Relaxed surfaces of SrBi2O6 (P-31m)

Miller indices refer to the conventional cell with roughly a = 5.5 Å, c = 5.4 Å. A slab's termination, or an adsorbate's site, needn't be the most stable one. Unless it was free, the lattice is the bulk crystal's, which may come from another functional.

A (0001) slab (12 Bi, 36 O and 6 Sr atoms), relaxed in r2SCAN+rVV10:
54
Lattice="5.5602 0 0 0 9.6306 0 0 0 31.3149" pbc="T T F"
Sr 0.085 0 8.184
O 2.216 0 9.115
O 1.632 2.788 9.057
O 1.632 6.842 9.057
O 4.498 1.772 9.179
O 4.863 4.815 9.155
O 4.498 7.859 9.179
Bi 0.009 3.237 10.291
Bi 0.009 6.394 10.291
Bi 2.765 1.631 10.364
Bi 2.765 7.999 10.364
O 3.479 0 11.504
O 0.99 1.769 11.498
O 3.817 3.054 11.482
O 0.796 4.815 11.463
O 3.817 6.576 11.482
O 0.99 7.862 11.498
Sr 5.548 0 13.012
Sr 2.79 4.815 12.996
O 2.063 0 14.494
O 4.526 1.787 14.493
O 1.752 3.031 14.493
O 4.846 4.815 14.489
O 1.752 6.6 14.493
O 4.526 7.844 14.493
Bi 2.779 1.605 15.66
Bi 0.001 3.21 15.655
Bi 0.001 6.42 15.655
Bi 2.779 8.026 15.66
O 3.494 0 16.826
O 1.028 1.785 16.822
O 3.814 3.029 16.822
O 0.717 4.815 16.821
O 3.814 6.602 16.822
O 1.028 7.846 16.822
Sr 5.551 0 18.319
Sr 2.792 4.815 18.303
O 4.523 1.761 19.832
O 1.79 3.047 19.817
O 4.861 4.815 19.811
O 1.79 6.584 19.817
O 4.523 7.87 19.832
O 1.984 0 19.852
Bi 2.771 1.579 21.024
Bi 0.016 3.184 20.951
Bi 0.016 6.447 20.951
Bi 2.771 8.052 21.024
O 3.843 3.043 22.136
O 3.843 6.587 22.136
O 3.477 0 22.16
O 0.564 4.815 22.199
O 1.148 2.027 22.258
O 1.148 7.604 22.258
Sr 2.695 4.815 23.131

A (10-11) slab (6 Bi, 18 O and 3 Sr atoms), relaxed in r2SCAN+rVV10:
27
Lattice="5.5602 0 0 2.7801 7.1645 0 0 0 25.018" pbc="T T F"
O 7.196 6.98 7.736
O 3.46 2.791 7.886
Bi 2.849 1.02 8.473
O 4.568 6.322 8.538
Sr 5.436 3.919 8.959
O 0.958 1.65 9.182
Bi 2.778 6.935 9.467
O 2.076 4.976 9.917
O 3.851 0.775 10.267
O 4.534 3.816 11.276
O 3.537 6.728 11.431
Bi 2.776 4.815 11.896
O 1.748 2.991 12.199
Sr 2.78 0.692 12.509
O 6.592 5.557 12.819
Bi 5.565 3.733 13.122
O 4.804 1.82 13.587
O 3.806 4.732 13.742
O 1.709 0.609 14.751
O 6.265 3.572 15.101
Bi 5.562 1.612 15.551
O 7.382 6.898 15.836
Sr 2.904 4.629 16.059
Bi 2.712 0.364 16.545
O 3.773 2.226 16.48
O 4.881 5.757 17.132
O 1.145 1.568 17.282

A (0001) slab (16 Bi, 48 O and 8 Sr atoms), relaxed in r2SCAN+rVV10 with the first 22 atoms held:
72
Lattice="5.5602 0 0 0 9.6306 0 0 0 36.6199" pbc="T T F"
Bi 2.78 1.605 15.657
Bi 0 3.21 15.657
Bi 0 6.42 15.657
Bi 2.78 8.025 15.657
O 3.5 0 16.821
O 1.03 1.784 16.821
O 3.81 3.031 16.821
O 0.72 4.815 16.821
O 3.81 6.6 16.821
O 1.03 7.846 16.821
Sr 0 0 18.31
Sr 2.78 4.815 18.31
O 2.061 0 19.799
O 4.53 1.784 19.799
O 1.75 3.031 19.799
O 4.841 4.815 19.799
O 1.75 6.6 19.799
O 4.53 7.846 19.799
Bi 2.78 1.605 20.962
Bi 0 3.21 20.962
Bi 0 6.42 20.962
Bi 2.78 8.025 20.962
Sr 0.084 0 8.185
O 2.214 0 9.119
O 1.634 2.788 9.058
O 1.634 6.842 9.058
O 4.499 1.773 9.181
O 4.864 4.815 9.156
O 4.499 7.858 9.181
Bi 0.01 3.237 10.293
Bi 0.01 6.393 10.293
Bi 2.765 1.632 10.367
Bi 2.765 7.998 10.367
O 3.482 0 11.504
O 0.991 1.769 11.5
O 3.82 3.053 11.485
O 0.799 4.815 11.465
O 3.82 6.578 11.485
O 0.991 7.861 11.5
Sr 5.55 0 13.013
Sr 2.789 4.815 13.001
O 2.06 0 14.493
O 4.527 1.787 14.492
O 1.75 3.029 14.493
O 4.847 4.815 14.491
O 1.75 6.602 14.493
O 4.527 7.843 14.492
O 3.493 0 22.129
O 1.03 1.787 22.127
O 3.813 3.028 22.128
O 0.72 4.815 22.127
O 3.813 6.603 22.128
O 1.03 7.844 22.127
Sr 5.552 0 23.619
Sr 2.791 4.815 23.607
O 4.521 1.762 25.134
O 1.789 3.046 25.12
O 4.859 4.815 25.116
O 1.789 6.584 25.12
O 4.521 7.868 25.134
O 1.981 0 25.155
Bi 2.77 1.578 26.327
Bi 0.015 3.183 26.253
Bi 0.015 6.447 26.253
Bi 2.77 8.053 26.327
O 3.842 3.043 27.439
O 3.842 6.588 27.439
O 3.476 0 27.464
O 0.566 4.815 27.501
O 1.146 2.027 27.562
O 1.146 7.604 27.562
Sr 2.696 4.815 28.435
